Relaxed point defects in SrPt2O4 (I41/a)

Each is one defect in a periodic cell, named by the atoms that it adds and removes. Nearby atoms may have rearranged, and its site needn't be the most stable one. Unless it was free, the lattice is the bulk crystal's, which may come from another functional.

One interstitial He atom (HeO40Pt20Sr10), relaxed in r2SCAN with the lattice free:
71
Lattice="0.013 -0.0013 10.4357 -8.7782 3.0144 5.2063 -3.0106 -9.2732 -5.2203" pbc="T T T"
Sr -2.976 -7.762 -3.984
O -3.9 -6.312 -1.709
Sr -5.929 -7.796 -1.09
O -7.218 -5.651 -0.952
Pt -8.852 -6.293 -0.059
Pt -2.966 -6.142 0.01
Pt -2.963 -3.168 -0.016
O -4.631 -6.774 0.866
O -7.189 -2.554 0.853
O -1.289 -2.597 0.855
Sr -5.921 -4.665 1.263
O -1.934 -0.049 1.627
O -7.901 -6.122 1.673
O -9.749 -3.366 1.731
O -3.892 -3.316 1.727
O -2.044 -6.025 1.755
Pt -4.465 -7.748 2.583
Pt -10.249 -1.655 2.592
Pt -1.453 -1.653 2.58
Pt -7.358 -1.61 2.588
Pt -4.413 -1.614 2.586
O -10.857 -6.114 3.43
O -4.965 -6.024 3.42
O -6.829 -3.302 3.454
O -4.909 0.085 3.461
Sr -8.845 -4.716 3.909
Sr -2.951 -4.673 3.917
O -4.294 -8.706 4.311
O -7.553 -6.839 4.279
O -10.074 -2.579 4.331
O -4.223 -2.549 4.319
O -7.526 -0.662 4.316
O -1.639 -0.665 4.296
Pt -5.941 -6.103 5.124
Pt -5.895 -3.117 5.193
Pt -5.859 -0.098 5.195
Pt -0.002 -0.008 5.18
O -10.149 -5.66 6.059
O -4.269 -5.567 6.051
O -7.574 -3.703 6.055
O -1.64 -3.738 6.084
O -4.19 0.487 6.076
O -7.489 2.384 6.059
Sr -8.798 -1.631 6.492
Sr -2.924 -1.631 6.492
O -6.965 -6.268 6.801
O -4.975 -2.969 6.939
O -6.779 -0.248 6.943
O -0.945 -0.17 6.918
He -5.155 -7.277 7.252
Pt -10.323 -4.729 7.802
Pt -7.415 -4.661 7.775
Pt -4.431 -4.656 7.807
Pt -7.301 1.456 7.8
Pt -4.358 1.469 7.786
O -9.788 -6.44 8.646
O -7.902 -2.999 8.695
O -2.012 -2.982 8.681
O -9.695 -0.296 8.692
O -3.863 -0.235 8.657
Sr -5.884 -1.606 9.124
O -4.622 -3.72 9.536
O -7.125 0.533 9.546
O -10.483 -3.806 9.553
Pt -8.825 -3.192 10.424
Pt -2.91 -0.153 10.374
Pt -8.773 -0.095 10.419
O -4.574 -0.698 11.279
Sr -5.843 1.461 11.685
O -7.862 0.093 12.16
Sr -8.786 1.446 14.341
